Relaxed point defects in CaCu3Ti4O12 (Im-3)

Each is one defect in a periodic cell, named by the atoms that it adds and removes. Nearby atoms may have rearranged, and its site needn't be the most stable one. Unless it was free, the lattice is the bulk crystal's, which may come from another functional.

One O vacancy (Ca4Cu12O47Ti16, net moment 0.7 μB), relaxed in r2SCAN:
79
Lattice="0 -7.3868 7.3868 7.3868 7.3868 0 -7.3868 0 7.3868" pbc="T T T"
O 3.761 2.441 1.425
O 3.707 5.041 1.461
Ti 2.091 1.894 1.792
Ti 5.559 5.562 1.858
O 0 -1.124 2.18
O 1.447 3.636 2.364
O 5.965 3.714 2.376
Cu 0 0.085 3.637
Cu 0 -3.685 3.723
Cu -3.688 -0.009 3.696
Cu 3.688 -0.009 3.696
O 2.37 1.458 3.652
O 5.007 1.466 3.688
Cu 0 3.662 3.685
Ca 3.73 3.737 3.747
O 2.38 5.917 3.692
O 5.022 5.917 3.699
O 1.461 3.69 5.005
O 5.925 3.68 5.028
O 0 1.341 5.105
O 0 -1.36 5.228
Ti -1.811 -1.836 5.541
Ti 1.811 -1.836 5.541
Ti -1.833 1.846 5.536
Ti 1.833 1.846 5.536
Ti 5.533 1.841 5.545
Ti 1.856 5.532 5.539
O 3.69 2.382 5.923
O 3.692 5.026 5.911
O -5.146 -0.001 6.066
O -2.22 0.002 6.07
O 2.22 0.002 6.07
O 5.146 -0.001 6.066
Cu 3.658 3.747 7.349
O -1.289 -5.199 7.435
O 1.289 -5.199 7.435
Cu 0 -3.713 7.424
O -1.324 -2.254 7.412
O 1.324 -2.254 7.412
Cu -3.679 -0.017 7.377
Ca 0 -0.029 7.373
Cu 3.679 -0.017 7.377
O -1.302 2.223 7.39
O 1.302 2.223 7.39
Cu 0 3.698 7.384
O -1.317 5.154 7.391
O 1.317 5.154 7.391
O -5.143 0.034 8.706
O -2.219 0.011 8.71
O 2.219 0.011 8.71
O 5.143 0.034 8.706
O -3.761 -4.946 8.812
O -3.707 -2.346 8.848
Ti -2.091 -5.493 9.179
Ti -1.85 -1.854 9.233
Ti 1.85 -1.854 9.233
Ti -5.559 -1.825 9.245
Ti -1.778 1.837 9.254
Ti 1.778 1.837 9.254
O 0 -1.335 9.649
O 0 1.289 9.66
O -1.447 -3.751 9.751
O -5.965 -3.673 9.763
O -2.37 -5.928 11.039
O -5.007 -5.921 11.075
Ca -3.73 -3.649 11.134
O -5.022 -1.47 11.085
O -2.38 -1.47 11.079
Cu 0 -0.033 11.11
O -5.925 -3.707 12.415
O -1.461 -3.697 12.392
O 0 -1.321 12.549
O 0 1.305 12.54
Ti -5.533 -5.546 12.932
Ti -1.856 -1.854 12.925
O -3.69 -5.005 13.31
O -3.692 -2.361 13.298
Cu -3.658 -3.64 14.736
Ca 0 -0.038 14.696
